Relaxed structures from a DFT study of these cases:
- bulk polar (Pca21) Hf0.5Zr0.5O2; ordered alloy, stress-free
- bulk hcp Hf; stress-free
- a shorted capacitor of polar (Pca21) Hf0.5Zr0.5O2 (001) between Hf(0001) electrodes; 8 cation planes thick, ordered alloy, hcp Hf strained to fit the film, abrupt single-domain model

They can include metastable forms, forms that only their symmetry keeps from distorting, and reference structures, such as a clean host or a free molecule. Many lattices were held, and may come from another functional. Learned potentials proposed many of the starting structures, and made any amorphous part.

A periodic stack of film and electrode (64 Hf, 96 O and 24 Zr atoms), relaxed in r2SCAN+rVV10 with its third lattice vector free:
184
Lattice="5.2453 0 0 0.0046 15.1053 0 2.4402 0.923 30.9092" pbc="T T T"
Hf 5.117 10.508 0.011
Zr 2.541 13.128 0.006
O 3.388 1.372 0.648
O 0.753 2.073 0.685
O 3.395 6.493 0.656
O 0.749 7.163 0.699
O 0.76 12.114 0.734
O 3.389 11.516 0.766
O 4.022 4.066 1.06
O 1.374 4.512 1.059
O 1.422 14.516 1.077
O 4.05 9.145 1.155
O 1.405 9.522 1.216
O 4.076 14.139 1.185
Hf 5.403 3.115 2.419
Zr 2.776 5.473 2.429
Zr 2.792 0.425 2.464
Hf 5.418 8.161 2.49
Zr 2.795 10.49 2.527
Hf 5.419 13.165 2.485
O 1.917 2.144 3.117
O 4.547 6.451 3.149
O 4.546 1.431 3.153
O 1.922 7.169 3.158
O 4.572 11.481 3.215
O 1.942 12.215 3.168
O 3.843 4.091 3.655
O 1.201 4.489 3.66
O 3.867 9.103 3.729
O 1.219 9.519 3.748
O 3.86 14.158 3.707
O 1.214 14.568 3.675
Hf 5.074 0.417 4.981
Zr 2.45 3.105 4.972
Hf 5.071 5.445 4.969
Zr 2.449 8.128 5.027
Hf 5.078 10.473 5.031
Zr 2.465 13.17 5.008
O 3.305 1.381 5.626
O 0.684 2.125 5.658
O 3.314 6.406 5.651
O 0.674 7.147 5.681
O 3.306 11.438 5.667
O 0.683 12.19 5.677
O 4.025 4.067 6.219
O 1.38 4.487 6.222
O 4.032 14.145 6.23
O 1.383 14.557 6.218
O 4.019 9.093 6.27
O 1.375 9.509 6.271
Zr 2.788 0.43 7.509
Hf 5.42 3.126 7.504
Zr 2.795 5.45 7.524
Hf 5.418 8.139 7.542
Zr 2.798 10.473 7.549
Hf 5.415 13.179 7.509
O 1.949 12.219 8.145
O 4.576 1.403 8.157
O 1.939 2.161 8.155
O 4.567 6.425 8.2
O 1.947 7.182 8.171
O 4.574 11.46 8.198
O 3.872 14.149 8.741
O 1.229 14.558 8.738
O 3.874 4.068 8.769
O 1.225 4.496 8.779
O 3.877 9.093 8.803
O 1.233 9.515 8.797
Hf 5.085 0.419 10.004
Zr 2.474 13.152 10.015
Zr 2.444 3.123 10.052
Hf 5.063 5.439 10.062
Zr 2.446 8.122 10.083
Hf 5.071 10.448 10.063
O 3.296 1.367 10.629
O 5.922 2.132 10.704
O 3.284 6.379 10.687
O 5.9 7.168 10.706
O 3.305 11.418 10.69
O 5.92 12.189 10.658
O 4.034 14.14 11.246
O 1.389 14.542 11.24
O 4.002 4.053 11.319
O 1.361 4.494 11.33
O 4.011 9.079 11.344
O 1.362 9.516 11.333
Zr 2.786 0.431 12.496
Hf 5.422 13.156 12.485
Hf 5.423 3.139 12.578
Zr 2.796 5.459 12.624
Hf 5.424 8.122 12.612
Zr 2.809 10.44 12.603
O 4.587 1.373 13.137
O 1.965 12.221 13.119
O 1.956 2.157 13.185
O 4.616 6.354 13.177
O 1.988 7.235 13.154
O 4.605 11.441 13.208
O 3.884 14.143 13.747
O 1.237 14.529 13.742
O 3.894 4.028 13.871
O 1.234 4.497 13.893
O 3.897 9.062 13.895
O 1.256 9.53 13.876
Zr 2.487 13.148 14.972
Hf 5.088 15.499 14.962
Zr 2.424 3.083 15.109
Hf 5.012 5.422 15.14
Hf 5.056 10.468 15.103
Zr 2.405 8.13 15.159
O 3.182 6.295 15.509
O 5.809 7.235 15.545
O 5.867 2.133 15.632
O 3.273 11.404 15.581
O 3.355 1.364 15.662
O 6 12.17 15.728
O 4.065 14.106 16.288
O 1.403 14.579 16.259
O 3.864 3.98 16.45
O 6.486 9.586 16.445
O 6.485 4.44 16.482
O 3.92 9.131 16.471
Hf 5.357 3.019 17.535
Hf 5.371 8.101 17.543
Hf 5.549 13.271 17.491
Zr 2.884 15.389 17.532
Zr 2.717 5.47 17.583
Zr 2.759 10.5 17.613
O 4.671 6.205 17.804
O 2.077 7.429 17.783
O 1.68 1.856 18.016
O 4.249 11.801 18.02
O 4.188 1.713 18.821
O 1.5 11.942 18.857
Hf 4.815 6.062 19.903
Hf 2.19 7.63 19.894
Hf 4.778 11.929 20.049
Hf 2.171 1.752 20.058
Hf 2.198 13.622 20.085
Hf 4.825 15.163 20.12
Hf 4.713 3.189 20.471
Hf 2.15 4.645 20.541
Hf 4.744 9.019 20.503
Hf 2.079 10.494 20.498
Hf 5.648 13.592 22.646
Hf 5.687 1.532 22.711
Hf 3.046 12.159 22.683
Hf 3.016 15.193 22.677
Hf 3.138 6.177 22.789
Hf 5.756 7.507 22.797
Hf 3.028 3.03 22.919
Hf 5.596 4.571 22.934
Hf 5.632 10.589 22.913
Hf 3.017 9.075 22.958
Hf 2.164 13.647 25.308
Hf 4.793 12.121 25.365
Hf 4.779 15.164 25.405
Hf 2.059 1.61 25.545
Hf 2.166 4.574 25.507
Hf 4.766 6.101 25.476
Hf 2.096 7.6 25.534
Hf 2.15 10.581 25.542
Hf 4.681 3.023 25.566
Hf 4.717 9.049 25.608
Hf 3.082 12.146 27.842
Hf 5.724 13.639 27.801
Hf 5.655 4.573 27.946
Hf 3.042 6.087 27.931
Hf 3.017 15.14 27.867
Hf 5.605 10.63 27.972
Hf 5.565 1.588 28.111
Hf 2.987 3.102 28.105
Hf 5.64 7.547 28.086
Hf 2.946 9.055 28.145
O 4.006 13.655 29.143
O 6.624 12.149 29.201
O 3.774 1.399 29.363
O 6.447 9.288 29.43
O 6.417 15.091 29.443
O 3.769 10.67 29.489
Hf 7.51 1.355 30.842
Zr 4.916 3.954 30.871
Hf 7.535 6.455 30.883
Zr 4.87 9.064 30.867
